Relaxed structures: amorphous SiO2/HfO2 with an oxide layer of 50% Eu and 50% Sr

Each slab has the added oxide between SiO2 below and HfO2 above. Learned potentials melted, quenched and relaxed it. DFT then relaxed only its middle, for up to 12 steps.

A slab (Eu4Hf24O106Si24Sr4), relaxed in r2SCAN:
162
Lattice="10.5 0 0 0 10.5 0 0 0 30" pbc="T T F"
O 0.076 7.246 5.498
O 2.615 6.814 5.674
O 7.717 6.801 6.028
O 3.907 4.44 6.079
O 1.752 9.341 6.14
O 5.443 2.107 6.165
O 6.523 4.466 6.216
Si 1.427 7.761 6.25
O 3.986 0.092 6.324
O 5.176 6.732 6.317
Si 9.23 7.217 6.428
Si 3.738 6.014 6.507
O 6.92 10.473 6.51
Si 5.208 3.607 6.642
O 9.103 8.836 6.613
Si 5.449 0.635 6.844
Si 6.545 5.991 6.784
Si 2.524 10.424 7.072
O 1.488 1.186 7.298
Si 8.323 10.082 7.281
O 9.348 0.839 7.483
O 10.342 3.313 7.512
O 9.539 5.99 7.472
O 1.266 7.563 7.867
Si 0.108 1.765 7.992
O 3.376 6.123 8.092
O 5.057 3.62 8.258
Si 10.142 4.735 8.292
O 6.45 5.825 8.434
O 5.37 0.556 8.464
O 2.964 9.984 8.591
O 7.96 9.428 8.707
O 1.083 5.178 8.903
Si 2.001 6.512 8.863
Si 5.653 4.68 9.322
Si 4.172 0.146 9.469
O 0.301 1.803 9.564
O 9.218 4.546 9.609
O 1.971 7.336 10.237
Si 8.599 9.369 10.222
O 6.564 3.851 10.333
O 4.445 5.254 10.257
O 9.903 8.359 10.434
O 4.929 9.553 10.423
O 3.291 1.028 10.574
O 9.19 0.247 10.826
Si 10.129 1.538 10.991
Si 0.922 8.215 11.087
Si 9.296 4.354 11.214
O 7.416 8.891 11.252
O 9.157 2.721 11.497
O 1.637 9.588 11.48
Si 5.997 9.765 11.639
O 0.303 4.79 11.682
Si 2.304 0.548 11.812
O 6.347 0.78 11.902
Si 4.289 5.222 11.867
O 0.928 1.481 11.963
O 2.734 5.593 12.092
O 8.229 5.002 12.187
Eu 6.655 2.914 12.317
O 5.229 6.434 12.409
O 0.645 7.297 12.429
Si 1.238 5.749 12.593
O 4.57 3.862 12.703
Sr 8.506 7.155 13.006
O 5.395 9.008 12.952
O 2.946 0.705 13.259
Si 5.243 7.519 13.608
O 1.245 5.32 14.122
Sr 2.471 3.01 14.177
O 7.386 2.694 14.446
O 6.598 7.252 14.456
O 3.906 7.446 14.499
O 10.017 3.181 15.144
Sr 3.088 9.721 15.239
O 9.638 7.224 15.382
Si 8.384 3.38 15.451
O 8.307 4.996 15.641
O 0.661 9.492 15.713
Eu 0.087 5.23 15.975
Si 10.077 8.465 16.304
Sr 10.194 1.116 16.407
Eu 3.69 6.236 16.398
O 2.208 4.419 16.485
Eu 7.19 6.725 16.497
O 2.233 1.643 16.56
O 5.523 5.028 16.804
O 8.671 9.163 16.781
O 8.314 2.808 17.026
O 5.305 8.063 16.953
O 2.577 7.984 17.149
Hf 2.269 3.012 17.904
O 0.004 7.923 17.869
O 0.245 2.574 18.381
O 10.257 5.143 18.372
O 7.402 5.17 18.536
Hf 5.479 4.101 18.556
O 3.608 5.04 18.6
Hf 1.808 8.978 18.602
Hf 5.496 9.033 18.582
O 3.639 10.061 18.574
O 0.165 10.32 18.631
O 7.199 10.321 18.624
O 4.204 2.425 18.657
Hf 8.874 3.609 18.767
O 7.208 7.81 18.805
Hf 8.889 9.046 18.874
O 6.83 2.771 19.322
O 1.861 7.434 19.842
O 4.802 7.71 19.859
O 2.071 2.236 19.993
Hf 0.227 6.128 20.035
Hf 3.626 0.943 20.059
Hf 0.332 1.227 20.083
Hf 7.401 6.32 20.142
Hf 7.313 1.07 20.173
Hf 3.545 6.215 20.172
O 9.189 7.478 20.191
O 9.073 2.21 20.25
O 5.495 5.126 20.475
O 5.459 0.101 20.567
O 8.948 4.96 20.613
O 1.956 10.245 20.564
O 8.928 10.222 20.599
O 1.853 5.04 20.668
O 7.198 0.947 22.247
O 0.201 0.952 22.25
O 3.692 0.952 22.249
O 0.204 6.199 22.231
O 3.687 6.2 22.232
O 7.197 6.194 22.229
O 0.199 3.67 22.442
O 3.699 3.671 22.443
O 7.199 3.665 22.433
O 0.202 8.924 22.433
O 3.697 8.924 22.433
O 7.199 8.92 22.426
Hf 1.949 4.787 22.721
Hf 5.45 4.781 22.716
Hf 8.949 4.781 22.716
Hf 1.949 10.043 22.73
Hf 5.45 10.037 22.725
Hf 8.951 10.037 22.726
Hf 0.199 2.2 23.837
Hf 3.699 2.201 23.836
Hf 7.199 2.198 23.833
Hf 0.201 7.447 23.817
Hf 3.697 7.449 23.818
Hf 7.2 7.446 23.812
O 1.948 0.905 24.212
O 5.449 0.902 24.203
O 8.949 0.9 24.205
O 8.95 6.15 24.184
O 1.948 6.154 24.196
O 5.447 6.153 24.183
O 1.949 8.597 24.249
O 5.451 8.593 24.244
O 8.948 8.59 24.242
O 1.949 3.349 24.256
O 5.452 3.347 24.255
O 8.946 3.345 24.254

A slab (Eu4Hf24O106Si24Sr4), relaxed in r2SCAN:
162
Lattice="10.5 0 0 0 10.5 0 0 0 29" pbc="T T F"
O 3.287 2.171 5.218
O 3.533 9.895 5.163
O 1.272 0.677 5.251
O 3.229 7.18 5.512
O 9.991 2.781 5.606
O 2.45 4.68 5.729
Si 2.821 0.724 5.766
O 5.011 3.895 5.906
O 9.232 0.253 5.955
Si 0.002 1.269 6.013
O 7.404 2.807 6.062
Si 3.462 3.5 6.125
Si 3.416 8.642 6.193
Si 2.376 6.126 6.423
Si 8.826 3.444 6.533
O 8.62 5.064 6.632
O 0.836 6.633 6.585
Si 6.089 3.212 6.91
O 1.993 8.897 6.989
O 4.726 8.61 7.126
O 7.237 9.408 7.08
O 6.768 6.92 7.326
Si 8.752 9.887 7.254
O 3.221 0.674 7.372
O 9.786 8.64 7.427
Si 0.744 7.982 7.516
O 0.48 1.343 7.572
O 5.498 1.942 7.732
O 3.233 3.182 7.725
Si 7.53 5.58 7.748
Si 6.188 8.374 7.744
O 3.021 6.167 7.938
O 6.457 4.384 7.961
O 9.069 2.975 8.075
Si 3.953 1.817 8.274
O 8.807 0.345 8.573
Si 9.789 1.639 8.632
O 8.336 5.785 9.129
O 1.031 7.452 9.094
Si 2.489 6.652 9.401
O 6.038 8.652 9.355
O 4.055 1.683 9.859
O 3.671 7.592 9.855
O 10.286 1.813 10.108
O 9.299 8.7 10.168
Si 4.842 8.477 10.467
O 2.131 5.601 10.556
Si 8.427 5.425 10.715
Si 10.378 7.79 10.807
O 4.13 9.848 10.868
Sr 8.143 0.019 10.955
Si 4.491 0.893 11.233
O 8.739 3.953 11.181
O 9.661 6.385 11.298
O 6.998 5.902 11.35
O 1.104 8.197 11.68
O 5.407 7.818 11.816
O 5.959 0.968 11.852
O 4.353 5.397 11.895
Si 2.756 5.181 12.018
Eu 10.4 2.84 12.09
O 2.356 3.597 12.067
Si 5.696 6.254 12.241
O 3.357 1.258 12.329
O 9.859 0.724 12.459
Si 2.766 2.481 13.241
O 2.121 5.836 13.35
Sr 2.134 9.54 13.347
O 8.165 9.54 13.475
O 1.38 1.97 13.813
O 6.099 6.133 13.763
Si 9.382 0.102 13.877
O 10.398 4.488 13.981
Sr 8.388 7.024 13.975
Eu 6.505 0.511 14.27
O 3.783 3.111 14.319
Si 0.925 5.624 14.501
O 8.663 1.326 14.69
O 0.075 9.887 14.69
O 4.159 0.345 14.792
O 3.804 7.861 14.846
O 0.206 7.026 14.856
Sr 0.061 2.65 15.805
Eu 5.099 6.159 15.767
O 1.598 5.085 15.935
O 6.301 9.534 15.888
O 6.106 1.871 15.965
Hf 4.014 2.009 16.012
Hf 4.17 9.272 16.097
O 7.246 6.967 16.249
O 6.762 4.599 16.475
Eu 0.245 8.617 16.525
O 2.166 1.77 16.724
O 2.232 9.56 16.724
O 4.554 3.347 17.395
O 4.988 7.981 17.401
Hf 7.233 8.664 17.436
O 8.925 9.96 17.373
Hf 6.817 2.9 17.473
Si 1.922 5.5 17.519
O 4.194 0.385 17.638
O 3.497 5.925 17.555
O 8.833 3.58 17.716
O 9.082 7.322 17.793
Hf 7.731 5.673 17.918
O 1.146 6.859 18.02
Hf 2.148 0.485 18.224
O 1.243 4.3 18.418
O 0.452 1.588 18.688
O 0.72 9.48 18.848
O 6.613 7.012 18.9
O 6.405 4.428 18.959
O 6.737 9.818 18.981
O 6.019 1.972 19.149
Hf 9.521 0.068 19.202
Hf 4.614 7.089 19.188
Hf 10.1 3.405 19.288
Hf 5.126 0.212 19.428
Hf 4.628 3.558 19.372
Hf 10.223 7.268 19.418
O 9.244 5.421 19.669
O 3.448 1.739 19.785
O 3.861 8.885 19.787
O 8.811 1.883 19.894
O 3.779 5.337 19.927
O 8.986 8.756 19.954
O 4.864 0.092 21.481
O 10.116 0.083 21.495
O 4.865 3.59 21.482
O 10.117 3.584 21.498
O 4.866 7.091 21.478
O 10.117 7.087 21.499
O 2.337 0.087 21.677
O 7.589 0.096 21.688
O 2.34 3.59 21.68
O 7.591 3.592 21.687
O 2.337 7.089 21.675
O 7.593 7.094 21.687
Hf 3.457 1.839 21.963
Hf 8.707 1.842 21.982
Hf 3.455 5.341 21.962
Hf 8.708 5.342 21.983
Hf 3.455 8.839 21.96
Hf 8.707 8.845 21.981
Hf 0.875 0.085 23.075
Hf 6.116 0.095 23.07
Hf 0.877 3.586 23.077
Hf 6.117 3.593 23.07
Hf 0.875 7.087 23.077
Hf 6.117 7.094 23.067
O 4.826 1.846 23.438
O 4.825 5.347 23.436
O 4.825 8.844 23.434
O 2.027 1.836 23.494
O 7.268 1.846 23.505
O 10.085 1.836 23.451
O 2.023 5.341 23.495
O 7.265 5.344 23.499
O 10.08 5.335 23.455
O 2.024 8.834 23.495
O 7.265 8.845 23.5
O 10.08 8.843 23.454

A slab (Eu4Hf24O106Si24Sr4), relaxed in r2SCAN:
162
Lattice="10.5 0 0 0 10.5 0 0 0 29" pbc="T T F"
O 6.418 1.572 5.231
O 4.098 6.416 5.232
O 6.151 4.342 5.257
O 1.29 6.825 5.276
O 8.534 3.008 5.404
O 9.166 7.465 5.376
O 7.341 9.453 5.538
O 0.769 2.7 5.803
Si 6.956 3.012 5.8
O 6.619 6.899 5.808
O 4.811 10.078 5.796
O 10.021 4.987 5.866
Si 5.498 5.743 5.864
Si 6.309 0.128 5.99
Si 10.364 6.546 6.006
Si 2.75 7.057 5.971
Si 7.791 7.989 6.091
Si 9.867 3.431 6.211
O 2.774 8.665 6.202
O 2.642 0.963 6.261
Si 3.431 10.082 6.625
Si 2.055 2.389 6.759
O 3.116 3.634 6.779
O 6.863 2.955 7.433
O 5.06 5.32 7.371
O 2.64 6.227 7.365
O 6.517 0.387 7.575
O 10.346 6.828 7.617
Si 3.524 4.917 7.724
O 8.091 8.083 7.698
O 9.66 3.035 7.786
O 3.594 10.123 8.231
O 1.585 2.335 8.317
Si 6.589 1.735 8.461
Si 9.029 7.041 8.537
O 8.13 5.674 8.711
Si 0.167 2.633 9.042
O 5.168 2.212 9.14
O 3.64 4.398 9.245
O 1.932 8.299 9.425
O 4.576 8.02 9.545
Si 3.362 9.113 9.484
O 7.617 1.537 9.701
O 9.611 7.855 9.786
O 10.426 1.268 9.895
Si 4.758 3.517 10.042
O 0.237 3.949 10.038
Si 7.406 5.456 10.166
O 6.312 4.257 10.304
Si 0.633 7.993 10.367
O 6.671 6.807 10.725
O 3.487 9.994 10.846
Si 5.068 7.236 10.898
O 0.736 6.477 11.041
O 6.112 10.346 11.012
Si 7.453 0.738 11.128
O 8.728 5.321 11.148
Si 10.367 5.067 11.166
Si 10.374 0.327 11.26
O 0.591 9.339 11.266
O 4.183 6.036 11.351
O 8.798 10.357 11.382
O 4.271 3.098 11.503
Si 4.773 9.983 11.872
O 5.04 8.353 12.165
O 7.357 1.641 12.437
O 0.384 1.171 12.504
O 0.223 4.512 12.643
Eu 6.07 3.394 12.876
O 4.468 0.401 13.132
Sr 2.302 2.664 13.204
Sr 3.313 6.642 13.461
O 8.221 4.059 13.598
Sr 7.462 6.578 13.581
O 5.546 5.264 13.946
Si 9.745 4.385 14.026
Sr 9.092 1.175 14.189
O 4.825 2.686 14.594
O 10.475 3.12 14.742
O 9.703 5.834 14.771
O 2.776 4.607 14.884
O 1.832 8 14.92
Hf 4.582 0.757 15.229
O 5.41 9.468 15.283
O 2.668 0.661 15.566
Hf 4.719 4.508 15.652
O 4.324 6.574 15.85
O 0.092 0.198 15.862
O 7.159 7.308 15.867
Hf 1.593 9.426 16.146
Hf 5.429 8.017 16.525
O 6.563 4.121 16.565
Eu 2.063 6.141 16.563
Eu 0.777 2.293 16.67
Eu 8.98 6.598 16.807
O 5.413 1.246 16.968
O 8.765 2.436 17.277
O 0.441 4.612 17.253
O 0.429 8.012 17.29
O 3.252 8.557 17.35
O 3.696 4.627 17.479
Si 7.635 3.628 17.655
O 8.504 4.926 18.184
O 3.113 1.478 18.262
O 8.532 8.28 18.369
O 5.692 8.338 18.539
O 0.23 1.286 18.6
Hf 5.21 1.511 18.867
O 6.95 2.787 18.903
O 1.791 6.116 18.927
O 6.99 0.305 19.207
Hf 8.743 1.53 19.21
Hf 0.076 4.799 19.191
Hf 0.003 8.477 19.198
Hf 3.574 8.524 19.315
Hf 3.314 4.82 19.396
O 1.716 9.576 19.435
O 1.67 3.474 19.578
Hf 7.263 8.937 19.628
Hf 1.897 1.359 19.672
O 4.421 3.136 19.931
O 4.2 6.661 19.932
O 9.968 6.68 19.917
O 4.424 10.257 19.922
O 9.561 3.179 19.985
O 9.388 10.066 19.956
O 3.013 1.431 21.544
O 8.263 1.431 21.547
O 3.013 4.933 21.545
O 8.263 4.932 21.547
O 3.014 8.431 21.544
O 8.263 8.429 21.546
O 0.29 1.428 21.747
O 5.542 1.43 21.742
O 0.291 4.928 21.745
O 5.542 4.929 21.741
O 0.291 8.428 21.744
O 5.541 8.431 21.741
Hf 4.43 3.181 22.028
Hf 9.679 3.177 22.033
Hf 4.429 6.68 22.027
Hf 9.679 6.678 22.032
Hf 4.43 10.181 22.029
Hf 9.68 10.176 22.032
Hf 1.766 1.428 23.132
Hf 7.016 1.429 23.132
Hf 1.767 4.927 23.132
Hf 7.016 4.929 23.132
Hf 1.768 8.427 23.131
Hf 7.015 8.429 23.131
O 3.062 3.18 23.5
O 8.311 3.181 23.506
O 3.063 6.68 23.503
O 8.312 6.68 23.506
O 3.063 10.18 23.501
O 8.312 10.178 23.504
O 0.621 3.178 23.56
O 5.87 3.181 23.555
O 0.623 6.678 23.557
O 5.871 6.68 23.553
O 0.621 10.177 23.557
O 5.87 10.181 23.554

A slab (Eu4Hf24O106Si24Sr4), relaxed in r2SCAN:
162
Lattice="10.5 0 0 0 10.5 0 0 0 29" pbc="T T F"
O 2.559 4.74 5.108
O 4.433 6.752 5.122
O 5.259 4.156 5.178
O 10.474 4.151 5.445
Si 4.066 5.213 5.556
O 2.59 8.597 5.554
O 5.133 9.379 5.617
O 5.955 1.586 5.662
O 10.284 9.016 5.833
O 7.864 3.404 5.855
Si 6.244 3.152 6.042
Si 4.122 8.143 5.961
Si 1.242 4.993 6.059
O 0.971 6.608 6.091
O 7.634 10.082 6.119
Si 6.064 0.06 6.276
Si 1.165 8.214 6.262
Si 9.262 3.897 6.52
Si 8.955 9.348 6.758
O 3.843 5.244 7.155
O 9.126 5.378 7.162
O 8.441 7.936 7.332
O 5.896 3.523 7.588
O 1.379 4.453 7.611
O 4.256 7.725 7.559
O 9.848 2.943 7.734
O 5.434 0.229 7.776
O 1.408 8.662 7.795
O 6.817 6.023 7.935
Si 8.358 6.497 8.012
O 9.446 10.3 7.972
Si 3.867 6.323 8.348
Si 6.134 4.733 8.649
Si 0.545 3.571 8.709
O 2.502 6.62 9.163
Si 5.856 0.299 9.347
O 1.411 2.355 9.296
O 4.839 5.494 9.349
Si 1.871 8.135 9.264
Si 8.923 0.011 9.49
O 7.445 0.712 9.502
O 8.987 6.619 9.481
O 6.935 4.063 9.884
O 0.037 4.452 9.955
O 3.023 9.018 9.958
O 5.63 9.308 9.952
O 4.849 1.315 10.161
O 8.725 9.101 10.246
O 10.137 0.7 10.313
O 0.622 7.995 10.277
Si 9.537 7.731 10.516
Si 0.952 1.588 10.657
Si 4.373 8.884 10.902
O 2.297 0.902 11.177
Si 3.886 1.116 11.491
Si 10.301 4.124 11.544
Si 7.166 4.444 11.458
O 7.045 6.053 11.52
O 0.418 2.614 11.781
O 8.692 3.974 11.841
O 4.472 7.587 11.773
O 9.285 7.3 12.042
O 4.312 10.128 12.023
Sr 2.77 5.991 12.376
O 6.15 3.729 12.474
O 4.031 2.276 12.574
O 0.51 5.057 12.59
Si 7.763 6.98 12.658
O 7.131 8.446 12.808
Si 4.943 3.32 13.531
Eu 8.64 9.912 13.869
O 3.97 4.537 13.951
O 7.749 6.084 13.993
Eu 5.151 8.795 13.966
O 2.776 7.704 14.115
Sr 9.484 3.923 14.507
O 0.803 9.74 14.623
O 6.597 10.338 14.588
O 8.546 1.653 14.671
O 5.484 2.493 14.798
Si 2.249 9.036 14.915
O 3.516 10.091 14.945
O 8.781 8.253 15.192
Hf 6.96 1.369 15.79
Sr 2.474 1.753 15.776
Hf 7.484 6.769 15.947
O 5.879 8.009 15.971
O 0.954 3.878 16.114
Sr 2.878 5.867 16.093
O 8.269 4.845 16.277
O 2.199 8.559 16.483
Eu 10.326 9.097 16.768
O 8.323 0.178 17.036
O 6.708 2.609 17.409
O 5.709 0.191 17.525
O 3.203 0.6 17.637
O 6.343 5.792 17.587
O 8.304 7.633 17.573
Hf 4.002 9.226 17.572
O 3.808 7.129 17.88
O 0.449 0.306 18.021
Hf 0.456 3.965 18.011
Hf 7.668 4.273 18.043
Hf 7.237 9.296 18.013
O 0.402 7.596 18.173
O 9.285 2.755 18.287
O 1.964 5.272 18.482
O 1.818 2.706 18.737
O 9.385 5.259 18.672
O 5.577 8.558 18.901
Hf 5.641 1.811 19.03
Hf 9.314 0.898 19.162
O 5.323 3.794 19.219
Hf 5.487 6.589 19.227
O 2.741 9.16 19.192
Hf 2.094 7.202 19.259
O 8.742 9.336 19.304
Hf 2.078 0.645 19.351
Hf 9.27 7.145 19.467
O 7.327 1.314 19.895
O 3.865 1.55 20.112
Eu 3.18 3.945 20.084
O 7.348 6.61 20.076
O 3.772 6.296 20.248
O 0.365 1.224 20.302
O 0.488 6.701 20.358
O 2.147 5.144 21.866
O 5.648 5.144 21.867
O 9.149 5.144 21.865
O 2.148 10.393 21.868
O 5.647 10.393 21.868
O 9.15 10.393 21.869
O 2.148 2.418 22.06
O 5.648 2.419 22.062
O 9.146 2.419 22.06
O 2.147 7.67 22.058
O 5.648 7.67 22.061
O 9.147 7.67 22.06
Hf 0.396 1.304 22.35
Hf 0.397 6.554 22.349
Hf 3.897 6.555 22.349
Hf 7.397 6.555 22.349
Hf 3.897 1.304 22.351
Hf 7.397 1.304 22.351
Hf 2.148 3.89 23.449
Hf 5.648 3.891 23.45
Hf 9.147 3.891 23.45
Hf 2.148 9.14 23.451
Hf 5.648 9.14 23.451
Hf 9.149 9.14 23.451
O 0.396 5.185 23.823
O 3.897 5.184 23.823
O 7.399 5.184 23.823
O 0.398 10.435 23.825
O 3.897 10.434 23.826
O 7.397 10.433 23.825
O 0.397 2.743 23.873
O 3.898 2.743 23.876
O 7.397 2.742 23.878
O 0.398 7.992 23.874
O 3.897 7.992 23.875
O 7.398 7.992 23.877

A slab (Eu4Hf24O106Si24Sr4), relaxed in r2SCAN:
162
Lattice="10.5 0 0 0 10.5 0 0 0 29" pbc="T T F"
O 8.712 0.802 5.211
O 0.924 1.578 5.326
O 3.571 0.845 5.378
O 3.072 6.178 5.367
O 9.361 3.34 5.453
O 2.744 3.464 5.467
O 6.132 10.405 5.609
O 8.337 8.736 5.653
Si 9.87 1.815 5.791
O 0.664 5.128 5.774
O 4.128 8.732 5.837
Si 2.43 1.911 5.895
O 8.807 6.131 5.863
Si 2.249 4.91 6.016
Si 7.721 10.218 5.955
Si 4.583 10.281 6.136
Si 9.651 4.77 6.197
Si 3.612 7.319 6.423
Si 8.448 7.494 6.693
O 4.711 6.505 7.302
O 9.931 1.533 7.395
O 7.008 7.413 7.387
O 2.352 7.602 7.433
O 2.51 1.845 7.522
O 2.392 4.998 7.64
O 7.852 10.403 7.567
O 4.439 0.126 7.739
O 9.295 4.494 7.77
O 9.434 7.773 7.971
O 7.606 2.42 8.063
Si 8.604 1.15 8.248
O 6.715 4.896 8.151
Si 6.062 6.389 8.162
Si 3.667 1.329 8.541
Si 7.96 3.932 8.522
Si 2.115 6.365 8.472
O 4.771 2.489 8.917
O 0.657 6.312 9.054
Si 9.981 7.339 9.434
O 8.965 0.598 9.705
O 5.844 6.943 9.651
O 3.022 6.76 9.796
O 3.202 0.738 9.985
O 10.43 8.753 10.024
O 8.233 3.998 10.139
Si 4.271 3.364 10.231
O 2.761 3.89 10.295
O 9.204 6.382 10.522
O 5.321 4.547 10.573
Si 9.831 10.122 10.72
O 0.266 4.159 10.869
Si 5.672 6.131 11.009
Si 9.319 4.844 11.107
O 0.484 0.46 11.345
Si 3.966 0.787 11.416
Si 2.917 6.929 11.409
O 5.376 10.497 11.491
O 4.463 2.386 11.552
Si 1.72 4.211 11.563
O 8.777 9.408 11.784
O 4.444 6.647 11.94
O 1.955 5.783 11.995
O 6.893 6.027 11.976
O 2.587 8.34 12.099
O 7.48 1.549 12.301
Eu 6.805 3.648 12.289
O 8.903 4.435 12.627
O 3.071 0.301 12.673
Si 6.347 0.533 12.716
O 2.015 3.299 12.83
Sr 0.746 1.24 13.411
Si 2.878 9.294 13.397
Si 8.486 9.321 13.355
O 6.842 9.652 13.496
O 5.401 1.278 13.841
Sr 6.149 6.915 14.103
O 8.608 7.843 14.055
O 6.033 4.379 14.161
O 9.222 10.484 14.177
O 4.155 8.908 14.349
Sr 3.921 3.237 14.417
O 1.607 9.451 14.351
Sr 8.765 3.838 15.089
O 0.188 5.695 15.438
Eu 5.302 10.481 15.562
O 0.038 2.054 15.734
Hf 9.373 7.119 15.79
O 2.973 0.895 16.186
Eu 9.045 0.319 16.291
O 7.201 1.806 16.275
O 2.47 3.899 16.342
O 7.667 6.024 16.258
O 10.14 8.836 16.31
O 7.027 9.219 16.366
Eu 1.81 9.264 16.574
Hf 1.605 2.159 16.993
Hf 1.389 5.442 17.09
O 2.527 7.153 17.238
O 5.351 3.845 17.729
O 10.25 6.677 17.702
O 5.286 7.282 17.692
O 0.566 0.44 17.769
O 5.6 0.355 17.949
O 0.404 3.797 17.88
Hf 6.556 5.593 17.935
Hf 6.717 2.257 18.098
Hf 6.674 8.853 18.263
O 7.832 4.1 18.472
O 3.098 9.248 18.711
O 8.516 9.444 18.744
O 8.518 1.676 18.768
O 3.016 2.067 18.822
O 7.608 7.056 18.889
Hf 3.725 7.247 18.932
O 2.786 5.351 18.952
Hf 4.114 0.351 19.334
Hf 4.037 3.825 19.319
Hf 9.923 0.288 19.398
Hf 9.614 3.682 19.352
Hf 9.531 7.401 19.36
O 5.302 5.528 19.738
O 5.426 2.117 19.84
O 10.277 5.539 19.924
O 0.244 8.964 19.887
O 5.395 9.099 19.851
O 0.223 2.082 19.951
O 4.139 0.301 21.48
O 9.392 0.296 21.478
O 4.14 3.789 21.471
O 9.395 3.807 21.47
O 4.146 7.278 21.477
O 9.398 7.306 21.469
O 1.418 0.297 21.685
O 6.664 0.299 21.674
O 1.417 3.8 21.672
O 6.669 3.798 21.658
O 1.425 7.301 21.669
O 6.671 7.294 21.66
Hf 0.305 2.05 21.963
Hf 5.548 2.049 21.961
Hf 5.549 5.544 21.955
Hf 0.305 5.553 21.956
Hf 0.305 9.047 21.968
Hf 5.556 9.043 21.958
Hf 2.89 0.296 23.068
Hf 8.136 0.299 23.059
Hf 2.889 3.796 23.059
Hf 8.133 3.802 23.051
Hf 2.888 7.292 23.062
Hf 8.139 7.297 23.051
O 4.179 2.049 23.437
O 9.425 2.056 23.425
O 4.178 5.535 23.431
O 9.425 5.556 23.422
O 4.181 9.039 23.425
O 9.428 9.048 23.434
O 1.738 2.05 23.493
O 6.986 2.055 23.484
O 6.984 5.549 23.48
O 1.736 5.55 23.489
O 1.74 9.042 23.498
O 6.989 9.045 23.482

A slab (Eu4Hf24O106Si24Sr4), relaxed in r2SCAN:
162
Lattice="10.5 0 0 0 10.5 0 0 0 29" pbc="T T F"
O 4.519 5.859 5.109
O 6.736 7.377 5.248
O 4.384 8.617 5.21
O 4.951 3.143 5.443
O 5.227 0.574 5.645
O 8.844 5.83 5.586
Si 5.155 7.275 5.632
O 8.979 3.137 5.785
O 2.621 10.382 5.898
O 0.638 4.596 6.042
Si 4.517 4.554 6.1
Si 4.161 9.939 6.117
Si 8.043 7.101 6.183
O 9.036 8.365 6.245
O 8.569 0.456 6.291
Si 9.541 4.578 6.302
O 1.422 2.11 6.353
Si 5.426 1.963 6.46
Si 8.461 1.982 6.807
O 3.075 4.313 6.793
Si 1.598 0.597 6.933
Si 1.624 3.633 6.907
O 6.899 2.22 7.026
Si 9.264 9.726 7.081
O 0.322 10.137 7.126
O 5.689 4.797 7.207
O 5.017 7.252 7.258
O 7.51 6.721 7.68
O 4.508 1.939 7.814
O 4.37 9.854 7.757
O 9.303 4.631 7.935
Si 6.006 6.187 7.979
O 9.339 2.092 8.188
O 2.257 0.732 8.412
O 1.1 3.578 8.46
O 8.564 9.489 8.549
Si 3.866 0.668 8.598
Si 10.008 3.449 8.82
O 5.675 6.239 9.56
O 4.316 0.598 10.132
Si 8.539 9.139 10.136
O 9.869 3.538 10.395
O 7.279 8.136 10.403
O 9.881 8.242 10.494
Si 5.89 7.419 10.693
O 4.68 8.517 10.672
O 8.379 10.469 10.966
Sr 2.184 3.811 11.074
O 9.23 5.826 11.271
Si 4.232 9.957 11.306
O 1.252 1.739 11.436
Si 10.05 7.17 11.696
Si 9.341 4.303 11.767
O 2.634 9.86 11.751
O 1.168 6.707 11.918
O 5.864 6.638 12.121
Si 1.608 0.532 12.374
O 8.087 3.555 12.383
O 3.904 3.28 12.648
Eu 8.858 1.147 12.706
O 0.17 4.179 12.749
O 5.001 10.289 12.67
O 0.325 10.306 13.027
O 3.505 7.015 13.149
O 9.544 7.656 13.105
Si 1.893 6.939 13.367
O 2.631 1.048 13.647
Si 5.105 6.822 13.556
Si 3.299 2.565 13.958
Eu 6.285 3.602 14.047
O 1.569 8.347 14.073
Eu 3.441 9.43 14.213
O 8.47 9.94 14.24
O 7.251 1.687 14.254
O 10.189 2.1 14.29
Si 0.394 3.503 14.261
O 5.496 8.181 14.328
O 1.992 3.378 14.529
O 5.399 5.638 14.569
O 1.55 5.92 14.555
Hf 10.129 8.956 14.569
Eu 6.302 10.317 14.786
O 4.449 2.527 15.084
O 10.202 4.456 15.402
O 9.904 7.149 15.674
Si 0.416 5.905 15.759
O 7.256 4.232 16.043
Sr 8.947 1.277 16.132
O 4.163 9.902 16.147
Sr 7.153 6.857 16.229
O 0.211 9.897 16.292
O 7.161 9.74 16.657
Sr 3.867 4.008 17.227
O 1.121 5.615 17.187
O 5.852 2.637 17.942
O 9.18 2.849 18.046
Hf 7.363 3.961 17.964
O 5.531 8.037 18.022
O 2.043 8.228 18.02
Hf 3.836 9.387 17.991
O 1.777 3.066 18.085
O 9.082 8.236 18.193
O 9.011 0.177 18.258
Hf 0.332 9.574 18.277
O 2.435 0.253 18.449
Hf 0.184 4.255 18.447
O 8.866 5.399 18.417
O 6.187 5.479 18.423
Hf 7.281 9.498 18.575
O 5.28 10.469 18.85
O 3.621 5.779 19.176
Hf 1.987 1.795 19.604
Hf 5.34 6.824 19.577
Hf 9.234 6.94 19.646
Hf 2.104 6.97 19.587
Hf 9.085 1.569 19.706
Hf 5.706 1.711 19.684
O 0.355 0.517 19.776
O 0.491 5.724 19.794
O 7.374 0.457 20.025
O 3.851 2.562 20.08
O 7.376 3.02 20.091
O 7.299 7.887 20.057
O 3.78 8.22 20.09
O 0.339 8.252 20.075
O 0.252 3.02 20.159
O 2.083 1.746 21.775
O 5.575 1.744 21.776
O 9.069 1.744 21.777
O 2.079 7.002 21.75
O 5.572 6.998 21.754
O 9.071 6.999 21.751
O 2.081 9.53 21.948
O 9.079 9.528 21.949
O 2.079 4.273 21.96
O 5.574 4.271 21.97
O 9.075 4.27 21.966
O 5.584 9.527 21.951
Hf 0.33 8.413 22.229
Hf 3.831 8.41 22.23
Hf 7.329 8.409 22.233
Hf 0.327 3.158 22.258
Hf 3.826 3.155 22.262
Hf 7.324 3.157 22.263
Hf 2.078 5.751 23.339
Hf 5.575 5.751 23.346
Hf 9.076 5.751 23.341
Hf 2.082 0.489 23.352
Hf 5.582 0.489 23.355
Hf 9.079 0.488 23.354
O 0.329 1.784 23.727
O 3.828 1.783 23.737
O 7.324 1.785 23.738
O 0.326 7.043 23.7
O 3.824 7.042 23.707
O 7.324 7.043 23.709
O 0.329 4.603 23.775
O 3.823 4.601 23.782
O 7.327 4.603 23.781
O 0.331 9.84 23.767
O 3.833 9.839 23.767
O 7.333 9.84 23.772
